Relaxed structures from a DFT study of gaseous MnO2Cl; name: chlorodioxomanganese

They can include metastable forms and fragments. An ion may have rearranged or come apart. Learned potentials proposed many of the starting structures.

The neutral form of MnO2Cl (1 Cl, 1 Mn and 2 O atoms, triplet), relaxed in ωB97X-D3(BJ):
4
pbc="F F F"
Mn -0.114 -0.115 -0.042
O 0.283 -1.599 0.06
O -1.496 0.377 -0.509
Cl 1.327 1.337 0.491

The cation of MnO2Cl (1 Cl, 1 Mn and 2 O atoms, charge +1, doublet), relaxed in ωB97X-D3(BJ):
4
pbc="F F F"
Mn -0.033 -0.034 -0.169
O 0.212 -1.584 -0.238
O -1.515 0.466 -0.311
Cl 1.336 1.151 0.719

The anion of MnO2Cl (1 Cl, 1 Mn and 2 O atoms, charge -1, quartet), relaxed in ωB97X-D3(BJ):
4
pbc="F F F"
Mn -0.105 -0.109 -0.041
O 0.276 -1.672 0.039
O -1.567 0.346 -0.544
Cl 1.396 1.435 0.546
